Relaxed structures from a DFT study of Al in place of Hf paired with a vacancy of O at the 180° domain wall on (010) in polar orthorhombic (Pca21) HfO2

They can include metastable forms and reference structures, such as a clean host or a free molecule. Learned potentials proposed many of the starting structures, and made any amorphous part.

The defect with the wall at one place (AlHf71O143, charge +1), relaxed in r2SCAN+rVV10:
215
Lattice="5.0433 5.2312 0 -5.0433 5.2312 0 -0.0006 0.0002 45.3435" pbc="T T T"
O -1.252 1.57 0.001
O 1.284 3.788 0.019
O -1.252 6.801 0.001
O 1.284 9.019 0.019
Hf 0.107 2.526 1.207
Hf -2.434 5.327 1.198
Hf 2.609 5.327 1.198
Hf 0.107 7.757 1.207
O -0.693 5.939 2.224
O 4.35 5.939 2.224
O -3.222 7.107 2.235
O 1.821 7.107 2.235
O -0.756 3.357 2.829
O -3.272 4.461 2.828
O 1.771 4.461 2.828
O -0.756 8.588 2.829
Hf -2.483 2.751 3.874
Hf 2.56 2.751 3.874
Hf 0.037 5.066 3.865
Hf 0.037 10.297 3.865
O -1.209 1.391 4.869
O -3.73 6.414 4.869
O 1.313 6.414 4.869
O -1.209 6.623 4.869
O 1.323 3.806 5.245
O -1.197 3.998 5.244
O 3.846 3.998 5.244
O 1.323 9.037 5.245
Hf 0.062 2.425 6.213
Hf -2.461 5.37 6.216
Hf 2.582 5.37 6.216
Hf 0.062 7.657 6.213
O -0.634 0.664 7.216
O -0.635 5.896 7.217
O -3.158 7.124 7.217
O 1.885 7.124 7.217
O -0.625 3.274 7.93
O -3.144 4.507 7.931
O 1.899 4.508 7.931
O -0.625 8.505 7.931
Hf -2.445 2.747 8.897
Hf 2.599 2.748 8.897
Hf 0.076 5.027 8.894
Hf 0.076 10.258 8.894
O -1.186 1.351 9.886
O -3.706 6.415 9.887
O 1.337 6.415 9.886
O -1.187 6.583 9.889
O 1.352 3.795 10.288
O -1.169 3.968 10.288
O 1.352 9.03 10.289
O -1.168 9.198 10.29
Hf 0.084 2.401 11.226
Hf -2.437 5.354 11.23
Hf 2.606 5.355 11.232
Hf 0.088 7.635 11.23
O -0.608 0.646 12.245
O -0.612 5.882 12.246
O 1.916 7.106 12.24
O -3.143 7.095 12.252
O -0.586 3.252 12.954
O -3.101 4.494 12.963
O 1.938 4.487 12.956
O -0.576 8.484 12.962
Hf -2.401 2.731 13.912
Hf 0.114 5.005 13.906
Hf -2.402 7.956 13.91
Hf 0.128 10.25 13.911
O -1.146 1.347 14.922
O 1.37 6.388 14.906
O -1.16 6.568 14.93
O -3.661 6.381 14.966
O 1.399 3.748 15.307
O -1.124 3.972 15.306
O 1.407 8.998 15.325
O -1.122 9.199 15.294
Hf 2.641 5.321 16.241
Hf 0.116 7.623 16.225
Hf 0.111 2.387 16.265
Hf -2.396 5.317 16.291
O 4.371 5.919 17.336
O -0.662 5.956 17.346
O 1.844 7.027 17.292
O -3.248 6.986 17.441
O -0.621 3.294 17.913
O 1.941 4.439 17.917
O -0.519 8.57 17.915
O -3.057 4.477 18.028
Hf -2.342 2.619 18.87
Hf 0.196 5.001 18.931
Hf -2.219 7.946 18.878
Hf -4.822 5.081 18.963
O -1.113 1.383 19.97
O 1.417 6.144 20.137
O -1.143 6.581 20.051
O 1.422 3.477 20.191
O 1.413 8.714 20.235
O -1.076 9.307 20.195
O -1.071 3.985 20.265
O -3.779 6.12 20.616
Hf -0.028 2.439 21.316
Hf 0.068 7.648 21.358
Hf -2.448 4.871 21.485
Hf 2.636 4.999 21.472
O -1.444 8.516 22.453
O -1.387 3.323 22.63
O 4.131 5.967 22.617
O 1.181 3.861 22.665
O 1.33 6.537 22.668
O 1.127 9.266 22.719
O -1.402 6.044 22.8
Hf 0.072 5.09 23.909
Al 0.057 10.235 23.863
Hf -2.484 7.786 24.032
Hf 2.421 7.739 24.05
O -3.818 6.203 24.581
O 3.77 4.201 24.898
O -1.348 4.217 25.069
O 1.221 3.647 25.18
O 1.1 6.307 25.198
O 1.233 8.887 25.19
O -1.433 1.575 25.416
O -1.468 6.809 25.455
Hf -2.715 5.228 26.316
Hf 2.469 5.177 26.367
Hf -0.143 8.058 26.448
Hf -0.257 2.924 26.487
O -4.491 4.693 27.299
O -1.944 3.547 27.43
O 3.179 3.498 27.383
O 0.64 4.658 27.382
O 0.737 1.962 27.924
O -1.854 6.084 28.005
O 3.195 6.119 28.019
O 0.688 7.243 28.043
Hf -0.084 0.263 29.053
Hf 2.458 2.553 29.052
Hf -0.088 5.496 29.06
Hf 2.443 7.793 29.105
O 1.166 3.92 30.01
O -1.35 4.129 30.037
O 3.692 4.128 30.014
O 1.16 9.172 30.006
O 1.187 1.326 30.372
O -1.323 1.499 30.41
O 1.189 6.554 30.414
O -1.336 6.741 30.407
Hf -0.072 2.887 31.412
Hf -2.604 5.175 31.408
Hf 2.444 5.159 31.406
Hf -0.079 8.116 31.413
O -1.906 3.403 32.365
O 3.144 3.401 32.368
O -4.422 4.645 32.362
O 0.628 4.639 32.37
O 0.652 2.011 33.078
O -1.874 6.019 33.083
O 3.166 6.019 33.081
O 0.639 7.25 33.088
Hf -0.05 0.259 34.092
Hf -0.048 5.49 34.093
Hf -2.567 7.767 34.092
Hf 2.473 7.769 34.087
O 1.209 3.924 35.037
O -1.312 4.094 35.037
O 3.732 4.094 35.038
O 1.208 9.158 35.036
O 1.222 1.31 35.438
O -1.3 1.477 35.438
O 1.223 6.541 35.44
O -1.301 6.708 35.441
Hf -0.039 2.865 36.426
Hf -2.561 5.144 36.422
Hf 2.482 5.144 36.422
Hf -0.038 8.096 36.426
O -1.862 3.385 37.394
O 3.182 3.385 37.394
O -4.381 4.617 37.395
O 0.663 4.617 37.395
O 0.668 1.997 38.109
O -1.852 5.997 38.109
O 3.192 5.998 38.108
O 0.668 7.229 38.11
Hf -0.028 0.235 39.106
Hf -0.028 5.467 39.106
Hf -2.548 7.753 39.103
Hf 2.495 7.753 39.103
O 1.234 3.894 40.082
O -1.286 4.085 40.08
O 3.757 4.085 40.08
O 1.234 9.125 40.082
O -1.282 1.479 40.456
O -3.802 6.5 40.457
O 1.242 6.5 40.457
O -1.282 6.71 40.456
Hf -2.526 5.141 41.445
Hf 2.517 5.141 41.445
Hf -0.003 2.826 41.454
Hf -0.003 8.058 41.454
O -1.733 3.434 42.499
O 3.31 3.434 42.499
O -4.25 4.532 42.498
O 0.793 4.532 42.498
O 0.723 1.953 43.1
O -1.791 6.016 43.089
O 3.252 6.017 43.089
O 0.723 7.184 43.1
Hf -0.078 0.135 44.111
Hf 2.464 2.565 44.121
Hf -0.078 5.366 44.111
Hf 2.464 7.796 44.121
O -1.245 4.103 45.311
O 3.798 4.103 45.311
O -3.766 6.321 45.323
O 1.278 6.321 45.323
